Relaxed crystal structures

Sn2Ge2O7 (P-1), relaxed in r2SCAN+rVV10:
{"group": "P-1", "cell": {"a": 6.807, "b": 6.816, "c": 13.067, "alpha": 80.91, "beta": 83.74, "gamma": 82.08}, "sites": [["Sn", "2i", 0.0771, 0.1873, 0.1386], ["Sn", "2i", 0.1394, 0.4155, 0.349], ["Sn", "2i", 0.3438, 0.2596, 0.6428], ["Sn", "2i", 0.4321, 0.7398, 0.1271], ["Ge", "2i", 0.0651, 0.2917, 0.8732], ["Ge", "2i", 0.1412, 0.8933, 0.3699], ["Ge", "2i", 0.3516, 0.7729, 0.5769], ["Ge", "2i", 0.4398, 0.7951, 0.803], ["O", "2i", 0.0537, 0.4758, 0.183], ["O", "2i", 0.0459, 0.2538, 0.6343], ["O", "2i", 0.076, 0.1299, 0.2996], ["O", "2i", 0.0977, 0.8811, 0.1362], ["O", "2i", 0.1482, 0.2965, 0.9919], ["O", "2i", 0.1863, 0.9258, 0.4957], ["O", "2i", 0.2171, 0.7836, 0.8788], ["O", "2i", 0.2471, 0.559, 0.6305], ["O", "2i", 0.2929, 0.2295, 0.7993], ["O", "2i", 0.3631, 0.7655, 0.3155], ["O", "2i", 0.3899, 0.0882, 0.143], ["O", "2i", 0.3816, 0.9318, 0.6712], ["O", "2i", 0.4186, 0.2688, 0.4916], ["O", "2i", 0.4368, 0.4225, 0.2381]]}

YBiSn2O7 (Imma), relaxed in r2SCAN+rVV10:
{"group": "Imma", "cell": {"a": 7.378, "b": 7.435, "c": 10.499}, "sites": [["Y", "4a", 0, 0, 0], ["Bi", "4c", 0.25, 0.25, 0.25], ["Sn", "4b", 0, 0, 0.5], ["Sn", "4d", 0.25, 0.25, 0.75], ["O", "4e", 0, 0.25, 0.1159], ["O", "4e", 0, 0.25, 0.417], ["O", "4e", 0, 0.25, 0.8347], ["O", "16j", 0.2125, 0.043, 0.6226]]}

Sn2Si2O7 (P-1), relaxed in r2SCAN+rVV10:
{"group": "P-1", "cell": {"a": 6.598, "b": 6.649, "c": 12.731, "alpha": 80.56, "beta": 84.9, "gamma": 82.97}, "sites": [["Sn", "2i", 0.0665, 0.2596, 0.3841], ["Sn", "2i", 0.1536, 0.7419, 0.8585], ["Sn", "2i", 0.35, 0.5784, 0.148], ["Sn", "2i", 0.4231, 0.8094, 0.3601], ["Si", "2i", 0.0591, 0.2145, 0.701], ["Si", "2i", 0.1501, 0.2233, 0.9251], ["Si", "2i", 0.3569, 0.1047, 0.1275], ["Si", "2i", 0.4309, 0.7104, 0.6289], ["O", "2i", 0.0586, 0.5715, 0.2705], ["O", "2i", 0.0707, 0.7473, 0.0114], ["O", "2i", 0.1027, 0.9003, 0.3519], ["O", "2i", 0.1178, 0.0874, 0.8277], ["O", "2i", 0.1498, 0.2283, 0.1795], ["O", "2i", 0.2147, 0.7634, 0.6995], ["O", "2i", 0.2392, 0.436, 0.8779], ["O", "2i", 0.2718, 0.2229, 0.6308], ["O", "2i", 0.3078, 0.0854, 0.0061], ["O", "2i", 0.3596, 0.7074, 0.5126], ["O", "2i", 0.411, 0.8771, 0.1952], ["O", "2i", 0.4136, 0.12, 0.3652], ["O", "2i", 0.4536, 0.7638, 0.872], ["O", "2i", 0.4526, 0.5113, 0.3191]]}

Sn5S4Cl2 (Pma2), relaxed in r2SCAN+rVV10:
{"group": "Pma2", "cell": {"a": 17.351, "b": 5.934, "c": 6.167}, "sites": [["Sn", "2c", 0.25, 0.2557, 0], ["Sn", "4d", 0.0763, 0.7641, 0.0476], ["Sn", "4d", 0.0775, 0.2736, 0.5067], ["S", "4d", 0.0764, 0.7203, 0.4597], ["S", "4d", 0.0846, 0.2087, 0.0852], ["Cl", "2c", 0.25, 0.3322, 0.3996], ["Cl", "2c", 0.25, 0.8279, 0.0588]]}

Sn3As2Te2S4 (R-3m), relaxed in r2SCAN+rVV10:
{"group": "R-3m", "cell": {"a": 3.999, "c": 59.01}, "sites": [["Sn", "3a", 0, 0, 0], ["Sn", "6c", 0, 0, 0.2751], ["As", "6c", 0, 0, 0.4461], ["Te", "6c", 0, 0, 0.1939], ["S", "6c", 0, 0, 0.0856], ["S", "6c", 0, 0, 0.3622]]}

Bi2Sn3Te2S4 (R-3m), relaxed in r2SCAN+rVV10:
{"group": "R-3m", "cell": {"a": 4.175, "c": 60.435}, "sites": [["Bi", "6c", 0, 0, 0.4437], ["Sn", "3a", 0, 0, 0], ["Sn", "6c", 0, 0, 0.2792], ["Te", "6c", 0, 0, 0.193], ["S", "6c", 0, 0, 0.0806], ["S", "6c", 0, 0, 0.3603]]}

Bi2Sn3Se6 (R-3m), relaxed in r2SCAN+rVV10:
{"group": "R-3m", "cell": {"a": 4.19, "c": 60.455}, "sites": [["Bi", "6c", 0, 0, 0.4522], ["Sn", "3a", 0, 0, 0], ["Sn", "6c", 0, 0, 0.2751], ["Se", "6c", 0, 0, 0.0867], ["Se", "6c", 0, 0, 0.1894], ["Se", "6c", 0, 0, 0.3623]]}
